Relaxed structures from a DFT study of interstitial Te inside the layer in free-standing monolayer 2H-WTe2

They can include metastable forms and reference structures, such as a clean host or a free molecule. Learned potentials proposed many of the starting structures, and made any amorphous part.

A slab (Te73W36, charge +2), relaxed in r2SCAN+rVV10:
109
Lattice="21.2283 0 0 -10.6142 18.3843 0 0 0 20" pbc="T T F"
Te 8.43 17.127 7.703
Te -1.767 5.222 8.128
Te 1.789 5.305 8.085
Te -6.977 14.247 8.128
Te -5.128 17.285 8.085
Te 7.07 2.037 8.201
Te 14.139 2.05 8.16
Te 10.617 2.057 8.2
Te -0.009 2.278 8.186
Te 5.297 5.109 8.201
Te 8.84 5.107 8.197
Te 12.382 5.11 8.204
Te 15.922 5.109 8.217
Te -3.556 8.19 8.203
Te -0.011 8.226 8.215
Te 3.56 8.21 8.189
Te 7.087 8.171 8.2
Te 10.613 8.174 8.205
Te 14.14 8.167 8.173
Te -5.302 11.213 8.203
Te -1.765 11.24 8.166
Te 1.758 11.243 8.195
Te 5.285 11.223 8.194
Te 8.842 11.226 8.16
Te 12.383 11.239 8.216
Te 6.983 14.218 8.212
Te -3.498 14.265 8.214
Te -0.001 14.289 8.195
Te 3.484 14.271 8.163
Te -8.649 17.242 8.184
Te 5.187 17.327 8.213
Te -1.726 17.367 8.189
Te 1.744 17.354 8.193
Te 3.467 2.004 8.28
Te 17.716 2.012 8.282
Te 10.599 14.342 8.283
W 10.622 0.009 9.999
W 14.084 0.046 9.999
W 1.479 0.856 10
W 15.865 3.044 9.999
W 5.303 3.065 9.999
W 8.837 3.062 9.999
W 12.404 3.057 9.999
W -1.796 3.294 9.999
W 1.735 3.476 10
W -3.503 6.14 9.999
W 7.068 6.127 9.999
W 10.604 6.126 9.999
W 0.005 6.155 9.999
W 3.53 6.173 9.999
W 14.147 6.155 9.999
W -1.795 9.242 9.999
W 1.791 9.215 9.999
W 5.316 9.199 9.999
W 8.845 9.219 9.999
W 12.402 9.181 9.999
W 15.884 9.173 9.999
W -3.51 12.213 9.999
W -0.021 12.247 9.999
W 7.079 12.18 9.999
W 10.567 12.222 9.999
W -7.051 12.285 9.999
W 3.518 12.27 9.999
W -8.659 15.188 9.999
W -5.283 15.316 9.999
W -1.741 15.332 9.999
W 1.768 15.301 9.999
W 5.206 15.265 9.999
W 8.661 15.409 10
Te 9.757 17.892 10.001
W -6.739 18.151 9.999
W 7.058 18.186 10
W -3.507 18.36 9.999
Te 3.467 2.004 11.719
Te 17.716 2.012 11.716
Te 10.599 14.342 11.715
Te 7.07 2.037 11.797
Te 14.139 2.05 11.838
Te 10.617 2.057 11.798
Te -0.009 2.278 11.813
Te 5.297 5.109 11.797
Te 8.84 5.107 11.801
Te 12.382 5.11 11.794
Te 15.922 5.109 11.781
Te -3.556 8.19 11.795
Te -0.011 8.226 11.783
Te 3.56 8.21 11.809
Te 7.087 8.171 11.798
Te 10.613 8.174 11.793
Te 14.14 8.167 11.825
Te -5.302 11.213 11.795
Te -1.765 11.24 11.832
Te 1.758 11.243 11.803
Te 5.284 11.223 11.804
Te 8.842 11.226 11.838
Te 12.383 11.239 11.782
Te 6.982 14.217 11.786
Te -3.498 14.265 11.783
Te -0.001 14.289 11.803
Te 3.484 14.271 11.835
Te -8.648 17.241 11.814
Te 5.186 17.327 11.786
Te -1.726 17.367 11.809
Te 1.744 17.354 11.805
Te -1.767 5.222 11.871
Te 1.789 5.306 11.913
Te -6.977 14.247 11.871
Te -5.127 17.285 11.914
Te 8.429 17.127 12.297

A slab (Te73W36, charge +2, net moment 2 μB), relaxed in r2SCAN+rVV10:
109
Lattice="21.2283 0 0 -10.6142 18.3843 0 0 0 20" pbc="T T F"
Te -8.581 17.091 8.04
Te -0.126 2.404 8.075
Te -1.822 5.358 8.09
Te -6.971 14.217 8.15
Te -5.158 17.298 8.123
Te 5.151 17.278 8.078
Te 7.108 2.027 8.193
Te 10.623 2.045 8.183
Te 14.147 2.026 8.197
Te 5.313 5.109 8.19
Te 8.845 5.097 8.202
Te 12.382 5.098 8.205
Te 15.915 5.118 8.197
Te 1.762 5.21 8.165
Te -3.571 8.239 8.196
Te 0.008 8.241 8.198
Te 3.553 8.182 8.202
Te 7.083 8.154 8.186
Te 10.61 8.157 8.197
Te 14.137 8.161 8.185
Te -5.303 11.223 8.191
Te -1.758 11.248 8.185
Te 1.768 11.239 8.181
Te 5.305 11.207 8.194
Te 8.836 11.21 8.201
Te 12.388 11.207 8.197
Te 7.004 14.246 8.16
Te -3.491 14.271 8.205
Te 0.01 14.284 8.182
Te 3.511 14.259 8.209
Te 10.618 14.263 8.227
Te 8.742 17.256 8.221
Te -1.73 17.351 8.195
Te 1.741 17.352 8.201
Te 3.585 2.026 8.252
Te 17.71 2.008 8.281
W 10.616 0.018 9.999
Te 1.119 0.489 10
W 19.702 0.892 10
W 8.865 3.046 9.999
W 12.383 3.043 9.999
W 5.376 3.082 10
W 15.891 3.076 9.999
W 1.736 3.234 10
W -1.789 3.507 10
W 3.538 6.133 10
W 7.07 6.126 10
W 10.611 6.121 9.999
W 14.156 6.133 9.999
W -3.559 6.2 9.999
W -0.037 6.201 10
W -1.778 9.233 9.999
W 1.784 9.224 10
W 5.331 9.177 9.999
W 8.837 9.171 9.999
W 12.385 9.172 9.999
W 15.883 9.204 9.999
W -7.06 12.241 10
W -3.525 12.23 10
W 3.53 12.214 9.999
W 7.058 12.246 9.999
W 10.618 12.213 10
W 0.008 12.257 9.999
W -8.708 15.15 10
W 8.743 15.173 10
W -5.264 15.307 10
W -1.729 15.309 9.999
W 1.747 15.305 9.999
W 5.279 15.318 9.999
W 6.759 18.133 9.999
W -6.825 18.204 10
W -3.503 18.354 10
W 3.53 18.351 9.999
Te 3.586 2.026 11.748
Te 17.71 2.008 11.718
Te 7.109 2.027 11.806
Te 10.623 2.045 11.816
Te 14.147 2.026 11.801
Te 5.313 5.109 11.809
Te 8.845 5.097 11.797
Te 12.382 5.098 11.794
Te 15.915 5.118 11.802
Te 1.762 5.21 11.835
Te -3.571 8.239 11.803
Te 0.008 8.242 11.801
Te 3.553 8.182 11.797
Te 7.083 8.154 11.813
Te 10.61 8.157 11.802
Te 14.137 8.161 11.814
Te -5.303 11.223 11.808
Te -1.757 11.248 11.814
Te 1.768 11.239 11.818
Te 5.305 11.207 11.805
Te 8.835 11.21 11.798
Te 12.388 11.207 11.802
Te -6.971 14.217 11.85
Te 7.004 14.246 11.839
Te -3.491 14.271 11.794
Te 0.01 14.284 11.817
Te 3.511 14.259 11.79
Te 10.618 14.263 11.772
Te 8.741 17.255 11.779
Te -1.729 17.351 11.804
Te 1.741 17.352 11.798
Te -0.126 2.404 11.925
Te -1.822 5.358 11.91
Te -5.158 17.298 11.877
Te 5.15 17.278 11.921
Te -8.58 17.091 11.96

A slab (Te73W36), relaxed in r2SCAN+rVV10:
109
Lattice="21.2283 0 0 -10.6142 18.3843 0 0 0 20" pbc="T T F"
Te 9.266 17.116 7.671
Te -1.761 5.223 8.113
Te 15.903 5.308 8.096
Te 3.439 14.229 8.114
Te 1.583 17.274 8.097
Te 3.54 2.05 8.172
Te 7.076 2.046 8.204
Te 10.63 2.018 8.216
Te 17.705 2.285 8.201
Te 1.752 5.108 8.216
Te 5.304 5.104 8.212
Te 8.855 5.098 8.2
Te 12.41 5.101 8.215
Te -3.53 8.222 8.228
Te 0.009 8.194 8.205
Te 3.545 8.164 8.18
Te 7.075 8.17 8.211
Te 10.608 8.164 8.205
Te 14.134 8.218 8.179
Te -5.298 11.244 8.196
Te -1.784 11.24 8.159
Te 1.751 11.211 8.205
Te 5.295 11.244 8.218
Te 8.837 11.225 8.172
Te 12.404 11.218 8.197
Te 10.713 14.209 8.211
Te -7.024 14.266 8.164
Te -3.544 14.282 8.196
Te -0.043 14.262 8.229
Te 5.102 17.224 8.202
Te -8.721 17.317 8.209
Te -5.285 17.348 8.198
Te -1.822 17.35 8.179
Te -0.035 1.979 8.299
Te 14.233 1.993 8.276
Te 7.11 14.355 8.298
W 3.605 0.034 10
W 16.235 0.838 10
W 5.291 3.047 10
W 12.414 3.044 10
W 1.814 3.053 9.999
W 8.853 3.056 10
W -1.746 3.32 9.999
W 15.942 3.454 9.999
W -3.529 6.148 9.999
W 3.533 6.148 9.999
W 7.089 6.118 10
W 10.623 6.12 10
W -0.047 6.152 9.999
W 14.177 6.207 9.999
W 1.797 9.174 10
W 5.285 9.181 10
W 8.848 9.209 10
W 12.383 9.193 10
W 15.886 9.223 10
W -1.746 9.257 9.999
W -3.519 12.243 10
W -0.046 12.198 10
W 7.106 12.218 10
W 10.616 12.174 10.001
W -7.057 12.267 10
W 3.49 12.28 10
W 5.095 15.167 10
W -8.739 15.257 10
W -5.309 15.292 10
W -1.817 15.33 10
W 1.755 15.299 10
W 9.062 15.416 10
Te 7.952 17.876 10
W 10.638 18.141 10
W 3.208 18.168 10
W -0.059 18.318 10
W -3.541 18.38 10
Te -0.036 1.98 11.7
Te 14.234 1.993 11.723
Te 7.11 14.356 11.702
Te 7.076 2.047 11.796
Te 10.63 2.018 11.784
Te 3.54 2.05 11.828
Te 17.705 2.286 11.798
Te 1.752 5.108 11.783
Te 5.304 5.104 11.787
Te 8.855 5.097 11.799
Te 12.41 5.101 11.784
Te -3.53 8.222 11.771
Te 0.009 8.194 11.793
Te 3.544 8.163 11.819
Te 7.074 8.17 11.789
Te 10.608 8.164 11.795
Te 14.135 8.218 11.82
Te -5.298 11.243 11.803
Te -1.783 11.24 11.841
Te 1.75 11.211 11.795
Te 5.295 11.243 11.783
Te 8.837 11.225 11.829
Te 12.404 11.217 11.804
Te 10.713 14.209 11.789
Te -7.024 14.266 11.836
Te -3.544 14.282 11.804
Te -0.043 14.262 11.77
Te 5.102 17.224 11.798
Te -8.721 17.317 11.791
Te -5.285 17.349 11.802
Te -1.822 17.35 11.82
Te -1.761 5.223 11.885
Te 15.903 5.308 11.902
Te 3.439 14.229 11.886
Te 1.583 17.274 11.903
Te 9.267 17.117 12.329

A slab (Te73W36), relaxed in r2SCAN+rVV10:
109
Lattice="21.2283 0 0 -10.6142 18.3843 0 0 0 20" pbc="T T F"
Te 8.427 17.119 7.672
Te -1.773 5.226 8.113
Te 1.791 5.311 8.098
Te -6.974 14.231 8.113
Te -5.117 17.276 8.097
Te 7.064 2.02 8.218
Te 10.618 2.049 8.206
Te 14.154 2.052 8.172
Te -0.011 2.289 8.203
Te 5.284 5.103 8.217
Te 8.838 5.1 8.199
Te 12.39 5.106 8.213
Te 15.942 5.111 8.218
Te -3.543 8.197 8.207
Te -0.004 8.224 8.231
Te 3.56 8.221 8.178
Te 7.086 8.167 8.206
Te 10.62 8.172 8.212
Te 14.15 8.166 8.18
Te -5.284 11.213 8.206
Te -1.751 11.242 8.158
Te 1.764 11.246 8.198
Te 5.29 11.22 8.198
Te 8.858 11.227 8.171
Te 12.4 11.246 8.219
Te 6.981 14.212 8.212
Te -3.492 14.264 8.232
Te 0.01 14.284 8.197
Te 3.49 14.268 8.163
Te -8.635 17.226 8.203
Te 5.186 17.319 8.211
Te -1.713 17.352 8.178
Te 1.75 17.351 8.199
Te 3.46 1.995 8.276
Te 17.73 1.983 8.299
Te 10.585 14.359 8.299
W 14.089 0.038 10
W 1.46 0.84 10
W 5.279 3.046 10
W 12.404 3.049 10
W 8.841 3.06 10
W 15.88 3.055 10
W -1.788 3.325 10
W 1.754 3.456 10
W -0.006 6.148 10
W 7.073 6.121 10
W 10.604 6.119 10
W -3.486 6.154 10.001
W 3.517 6.212 10
W 14.161 6.152 10.001
W 1.81 9.224 10.001
W 5.309 9.195 10
W 8.846 9.213 10
W 12.41 9.182 10.001
W 15.897 9.176 10.001
W -1.789 9.261 10.001
W -3.486 12.199 10.001
W -0.017 12.244 10.001
W 7.079 12.177 10
W 10.588 12.221 10
W -7.024 12.284 10
W 3.523 12.272 10.001
W -8.627 15.169 10
W -5.292 15.301 10
W -1.717 15.335 10.001
W 1.776 15.293 10.001
W 5.204 15.258 10.001
W 8.633 15.419 10
Te 9.742 17.879 10
W 7.057 18.145 10
W -6.741 18.172 10
W -3.474 18.318 10
W 0.005 18.381 10
Te 3.46 1.995 11.724
Te 17.73 1.983 11.701
Te 10.585 14.359 11.702
Te 7.064 2.02 11.783
Te 10.618 2.049 11.795
Te 14.155 2.052 11.829
Te -0.011 2.288 11.797
Te 5.284 5.103 11.784
Te 8.838 5.1 11.802
Te 12.39 5.106 11.788
Te 15.942 5.111 11.783
Te -3.543 8.197 11.794
Te -0.004 8.224 11.77
Te 3.56 8.22 11.823
Te 7.086 8.167 11.794
Te 10.62 8.172 11.788
Te 14.15 8.166 11.821
Te -5.285 11.213 11.795
Te -1.751 11.242 11.844
Te 1.765 11.246 11.803
Te 5.29 11.22 11.803
Te 8.858 11.228 11.829
Te 12.399 11.246 11.782
Te 6.981 14.212 11.789
Te -3.492 14.264 11.769
Te 0.01 14.284 11.804
Te 3.49 14.268 11.838
Te -8.635 17.226 11.798
Te 5.187 17.32 11.79
Te -1.713 17.352 11.823
Te 1.75 17.351 11.802
Te -1.773 5.225 11.888
Te 1.791 5.311 11.903
Te -6.974 14.231 11.888
Te -5.117 17.276 11.904
Te 8.427 17.118 12.328

A slab (Te73W36, net moment 2 μB), relaxed in r2SCAN+rVV10:
109
Lattice="21.2283 0 0 -10.6142 18.3843 0 0 0 20" pbc="T T F"
Te 8.405 17.108 7.672
Te -1.769 5.245 8.103
Te 1.783 5.305 8.098
Te -6.957 14.23 8.102
Te -5.128 17.275 8.097
Te 7.062 2.027 8.213
Te 10.615 2.053 8.204
Te 14.151 2.053 8.172
Te -0.027 2.28 8.203
Te 5.286 5.102 8.213
Te 8.838 5.102 8.201
Te 12.39 5.107 8.216
Te 15.941 5.116 8.212
Te -3.548 8.197 8.207
Te -0.006 8.231 8.221
Te 3.556 8.212 8.189
Te 7.086 8.165 8.205
Te 10.619 8.176 8.217
Te 14.148 8.168 8.183
Te -5.29 11.213 8.208
Te -1.757 11.241 8.17
Te 1.759 11.242 8.198
Te 5.285 11.215 8.204
Te 8.854 11.228 8.172
Te 12.4 11.246 8.211
Te 6.965 14.205 8.206
Te -3.488 14.263 8.22
Te 0.002 14.286 8.197
Te 3.479 14.264 8.168
Te -8.656 17.222 8.202
Te 5.171 17.313 8.206
Te -1.724 17.358 8.188
Te 1.742 17.353 8.203
Te 3.45 1.992 8.284
Te 17.728 1.978 8.322
Te 10.578 14.362 8.321
W 10.613 0.006 10.002
W 14.086 0.038 10.002
W 1.449 0.837 10
W 12.4 3.048 10.002
W 5.284 3.051 10.001
W 8.836 3.06 10.001
W 15.867 3.07 10.001
W -1.796 3.369 10.001
W 1.73 3.458 10.001
W 7.069 6.122 10.002
W 10.604 6.121 10.002
W -3.492 6.155 10.001
W 0 6.171 10.002
W 3.521 6.189 10.002
W 14.166 6.151 10.002
W -1.787 9.248 10.002
W 1.796 9.222 10.002
W 5.312 9.188 10.003
W 8.84 9.214 10.002
W 12.41 9.192 10.002
W 15.899 9.178 10.002
W -3.499 12.213 10.002
W -0.015 12.248 10.002
W 7.077 12.178 10.002
W 10.592 12.205 10.001
W -7.033 12.283 10.001
W 3.513 12.264 10.003
W -8.594 15.144 10
W -5.269 15.298 10.001
W -1.73 15.328 10.002
W 1.763 15.294 10.002
W 5.195 15.255 10.002
W 8.599 15.416 10.001
Te 9.728 17.873 9.997
W 7.037 18.121 10.002
W -6.756 18.151 10
W -3.494 18.338 10.001
Te 3.451 1.99 11.717
Te 17.728 1.978 11.68
Te 10.579 14.362 11.68
Te 7.061 2.026 11.789
Te 10.614 2.053 11.799
Te 14.152 2.054 11.831
Te -0.027 2.278 11.798
Te 5.286 5.101 11.789
Te 8.838 5.102 11.802
Te 12.39 5.107 11.788
Te 15.941 5.115 11.791
Te -3.548 8.196 11.797
Te -0.007 8.231 11.783
Te 3.556 8.211 11.816
Te 7.086 8.165 11.8
Te 10.619 8.176 11.787
Te 14.148 8.168 11.82
Te -5.291 11.214 11.796
Te -1.758 11.241 11.834
Te 1.759 11.242 11.807
Te 5.286 11.215 11.802
Te 8.855 11.228 11.832
Te 12.4 11.246 11.792
Te 6.966 14.206 11.798
Te -3.489 14.264 11.783
Te 0.001 14.286 11.807
Te 3.479 14.265 11.837
Te -8.657 17.222 11.797
Te 5.172 17.313 11.798
Te -1.725 17.358 11.815
Te 1.742 17.354 11.801
Te -1.769 5.244 11.9
Te 1.783 5.304 11.905
Te -6.957 14.231 11.9
Te -5.129 17.276 11.904
Te 8.412 17.112 12.328

A slab (Te73W36, charge +1, net moment 1 μB), relaxed in r2SCAN+rVV10:
109
Lattice="21.2283 0 0 -10.6142 18.3843 0 0 0 20" pbc="T T F"
Te 8.428 17.125 7.681
Te -1.766 5.22 8.125
Te 1.791 5.303 8.092
Te -6.97 14.238 8.123
Te -5.119 17.278 8.092
Te 7.069 2.028 8.205
Te 14.146 2.048 8.165
Te 10.618 2.051 8.201
Te -0.009 2.276 8.193
Te 5.294 5.103 8.206
Te 8.841 5.102 8.199
Te 12.387 5.106 8.205
Te 15.932 5.106 8.215
Te -3.549 8.188 8.201
Te -0.006 8.224 8.215
Te 3.561 8.21 8.186
Te 7.088 8.166 8.199
Te 10.618 8.173 8.208
Te 14.145 8.165 8.177
Te -5.293 11.21 8.203
Te -1.758 11.236 8.165
Te 1.762 11.239 8.192
Te 5.288 11.218 8.193
Te 8.851 11.226 8.166
Te 12.392 11.243 8.211
Te 6.98 14.212 8.205
Te -3.49 14.26 8.213
Te 0.004 14.284 8.194
Te 3.486 14.266 8.162
Te -8.64 17.233 8.191
Te 1.747 17.35 8.191
Te 5.187 17.32 8.21
Te -1.719 17.357 8.186
Te 3.467 1.997 8.281
Te 17.722 1.993 8.288
Te 10.587 14.352 8.294
W 10.625 0.001 9.998
W 14.084 0.036 9.997
W 1.47 0.843 10.001
W 15.873 3.048 9.998
W 5.297 3.054 10
W 8.839 3.057 9.999
W 12.403 3.052 9.998
W -1.795 3.3 9.999
W 1.74 3.46 10
W -3.498 6.144 9.998
W 7.07 6.124 9.999
W 10.608 6.122 9.998
W 14.154 6.148 9.998
W 0.008 6.16 9.999
W 3.529 6.182 9.999
W -1.789 9.241 9.998
W 1.795 9.215 9.998
W 5.317 9.194 9.998
W 8.844 9.212 9.998
W 12.406 9.185 9.998
W 15.895 9.171 9.998
W -3.5 12.209 9.998
W -0.014 12.242 9.997
W 7.077 12.181 9.997
W 10.582 12.217 9.998
W -7.04 12.278 9.998
W 3.52 12.264 9.997
W -8.641 15.177 9.999
W -5.268 15.304 9.999
W -1.733 15.325 9.998
W 1.77 15.298 9.997
W 5.208 15.257 9.997
W 8.633 15.415 9.999
Te 9.749 17.876 10.001
W -6.743 18.154 10
W 7.06 18.161 9.999
W -3.49 18.345 9.999
Te 3.468 1.997 11.719
Te 17.72 1.993 11.71
Te 10.587 14.351 11.703
Te 7.07 2.028 11.793
Te 14.146 2.048 11.83
Te 10.619 2.05 11.795
Te -0.01 2.277 11.807
Te 5.295 5.104 11.792
Te 8.842 5.102 11.798
Te 12.387 5.106 11.791
Te 15.931 5.106 11.781
Te -3.549 8.189 11.794
Te -0.006 8.225 11.781
Te 3.561 8.211 11.81
Te 7.088 8.167 11.797
Te 10.618 8.173 11.788
Te 14.145 8.165 11.818
Te -5.293 11.21 11.792
Te -1.757 11.237 11.83
Te 1.762 11.24 11.802
Te 5.288 11.218 11.801
Te 8.85 11.226 11.829
Te 12.392 11.242 11.784
Te 6.978 14.211 11.79
Te -3.49 14.259 11.783
Te 0.005 14.284 11.801
Te 3.486 14.266 11.831
Te -8.64 17.232 11.809
Te 1.747 17.349 11.803
Te 5.185 17.319 11.785
Te -1.718 17.356 11.81
Te -1.767 5.221 11.872
Te 1.791 5.304 11.907
Te -6.97 14.237 11.874
Te -5.118 17.277 11.906
Te 8.426 17.124 12.319

A slab (Te73W36, charge +1, net moment 3 μB), relaxed in r2SCAN+rVV10:
109
Lattice="21.2283 0 0 -10.6142 18.3843 0 0 0 20" pbc="T T F"
Te 8.399 17.105 7.662
Te -1.767 5.247 8.103
Te 1.784 5.306 8.095
Te -6.953 14.231 8.103
Te -5.127 17.277 8.095
Te 7.061 2.028 8.202
Te 10.612 2.055 8.193
Te 14.151 2.058 8.184
Te -0.024 2.277 8.199
Te 5.287 5.101 8.202
Te 8.839 5.103 8.212
Te 12.391 5.108 8.205
Te 15.941 5.125 8.194
Te -3.544 8.196 8.203
Te -0.004 8.233 8.21
Te 3.558 8.212 8.197
Te 7.086 8.162 8.193
Te 10.619 8.177 8.205
Te 14.147 8.167 8.193
Te -5.289 11.217 8.204
Te -1.754 11.243 8.175
Te 1.76 11.243 8.186
Te 5.283 11.208 8.184
Te 8.858 11.226 8.184
Te 12.409 11.242 8.192
Te 6.971 14.196 8.191
Te -3.486 14.264 8.209
Te 0.003 14.287 8.186
Te 3.486 14.269 8.191
Te -8.655 17.225 8.198
Te 5.165 17.322 8.191
Te -1.723 17.36 8.198
Te 1.734 17.356 8.184
Te 3.455 1.995 8.287
Te 17.73 1.975 8.329
Te 10.576 14.366 8.329
W 10.632 0.016 10
W 14.074 0.019 9.999
W 1.45 0.837 10.001
W 8.835 3.044 10
W 5.298 3.058 10
W 12.383 3.056 10
W 15.873 3.099 10
W -1.788 3.371 10
W 1.723 3.46 10
W -3.503 6.149 10
W 7.054 6.129 10
W 10.621 6.132 10
W 14.167 6.133 10
W 0.005 6.181 10
W 3.528 6.177 10
W -1.78 9.24 10
W 1.786 9.23 10
W 5.33 9.199 9.999
W 8.838 9.196 10
W 12.395 9.203 10
W 15.908 9.184 10
W -3.501 12.223 10
W 3.521 12.238 9.999
W 7.053 12.179 9.999
W 10.621 12.195 9.999
W -7.041 12.276 9.999
W 0 12.256 10
W -8.588 15.151 9.999
W -5.259 15.298 10
W -1.728 15.316 10
W 1.745 15.315 9.999
W 5.242 15.282 9.999
W 8.567 15.446 9.999
Te 9.733 17.875 10.001
W -6.757 18.146 10
W 7.047 18.079 9.999
W -3.501 18.352 10
Te 3.456 1.995 11.713
Te 17.73 1.974 11.67
Te 10.575 14.366 11.669
Te 7.061 2.028 11.798
Te 10.612 2.055 11.806
Te 14.151 2.058 11.815
Te -0.024 2.278 11.801
Te 5.287 5.101 11.797
Te 8.839 5.103 11.787
Te 12.391 5.108 11.795
Te 15.941 5.125 11.806
Te -3.545 8.196 11.796
Te -0.004 8.233 11.789
Te 3.559 8.212 11.802
Te 7.086 8.163 11.806
Te 10.619 8.177 11.794
Te 14.147 8.168 11.807
Te -5.289 11.217 11.795
Te -1.754 11.243 11.824
Te 1.76 11.243 11.813
Te 5.283 11.208 11.814
Te 8.858 11.226 11.815
Te 12.409 11.243 11.807
Te 6.971 14.196 11.807
Te -3.486 14.264 11.79
Te 0.003 14.287 11.813
Te 3.487 14.269 11.807
Te -8.654 17.225 11.802
Te 5.166 17.322 11.807
Te -1.723 17.36 11.802
Te 1.734 17.355 11.815
Te -1.767 5.247 11.897
Te 1.785 5.306 11.905
Te -6.954 14.231 11.896
Te -5.127 17.276 11.904
Te 8.396 17.103 12.338

A slab (Te73W36, charge +1, net moment 1 μB), relaxed in HSE06:
109
Lattice="21.1208 0 0 -10.5604 18.2912 0 0 0 20" pbc="T T F"
Te 8.349 17.071 7.707
Te -1.756 5.189 8.14
Te 1.779 5.274 8.093
Te -6.914 14.157 8.111
Te -5.08 17.179 8.104
Te 7.029 2.018 8.203
Te 10.559 2.043 8.22
Te 14.057 2.041 8.162
Te -0.019 2.264 8.209
Te 5.268 5.08 8.218
Te 8.792 5.081 8.199
Te 12.314 5.087 8.197
Te 15.838 5.084 8.241
Te -3.53 8.145 8.192
Te 7.051 8.13 8.193
Te 10.563 8.141 8.226
Te 14.071 8.13 8.179
Te -0.007 8.183 8.225
Te 3.543 8.169 8.188
Te -5.261 11.147 8.22
Te -1.746 11.174 8.17
Te 1.754 11.178 8.187
Te 5.263 11.167 8.219
Te 8.808 11.178 8.171
Te 12.333 11.196 8.204
Te 6.929 14.144 8.18
Te -3.461 14.18 8.206
Te 0.007 14.209 8.212
Te 3.46 14.194 8.16
Te -8.585 17.137 8.207
Te 5.152 17.234 8.249
Te -1.709 17.266 8.187
Te 1.731 17.263 8.182
Te 3.443 1.978 8.284
Te 17.61 2.015 8.258
Te 10.516 14.298 8.329
W 13.975 0.051 9.999
W 1.463 0.834 10.001
W 5.271 3.033 10
W 15.788 3.004 10
W 8.774 3.05 10
W 12.345 3.059 10
W -1.829 3.259 10
W 1.731 3.447 10.001
W -3.473 6.129 10
W 0.011 6.124 10
W 7.04 6.107 10
W 10.553 6.081 10
W 14.051 6.126 10
W 3.503 6.153 10
W 5.293 9.132 10
W 15.826 9.103 10
W -1.793 9.188 10
W 1.792 9.174 10
W 8.779 9.174 10
W 12.354 9.16 10
W 10.538 12.145 10
W -7.007 12.214 10
W -3.47 12.155 10
W -0.005 12.161 10
W 3.478 12.21 10
W 7.055 12.154 9.999
W -8.551 15.075 10
W 5.178 15.146 9.999
W -5.214 15.206 10
W -1.734 15.246 10
W 1.771 15.235 10
W 8.53 15.341 9.999
Te 9.71 17.763 10.001
W -6.7 18.056 10.001
W 7.032 18.144 9.999
W -3.46 18.259 10
W 0.013 18.276 10
Te 3.443 1.979 11.717
Te 17.611 2.013 11.742
Te 10.516 14.299 11.671
Te 5.152 17.235 11.749
Te 7.03 2.018 11.797
Te 10.559 2.043 11.779
Te 14.057 2.04 11.838
Te -0.019 2.264 11.793
Te 5.268 5.08 11.782
Te 8.792 5.081 11.8
Te 12.314 5.087 11.803
Te 15.838 5.084 11.759
Te -3.53 8.145 11.808
Te 7.051 8.13 11.807
Te 10.562 8.141 11.773
Te 14.071 8.13 11.821
Te -0.007 8.183 11.775
Te 3.543 8.169 11.812
Te -5.261 11.147 11.78
Te -1.746 11.174 11.83
Te 1.754 11.178 11.813
Te 5.263 11.167 11.78
Te 8.807 11.178 11.828
Te 12.333 11.196 11.795
Te 6.93 14.144 11.817
Te -3.461 14.18 11.795
Te 0.007 14.209 11.787
Te 3.46 14.194 11.839
Te -8.584 17.137 11.795
Te -1.709 17.266 11.813
Te 1.732 17.263 11.817
Te -1.756 5.189 11.86
Te 1.779 5.275 11.908
Te -6.913 14.156 11.89
Te -5.08 17.179 11.897
Te 8.348 17.07 12.293
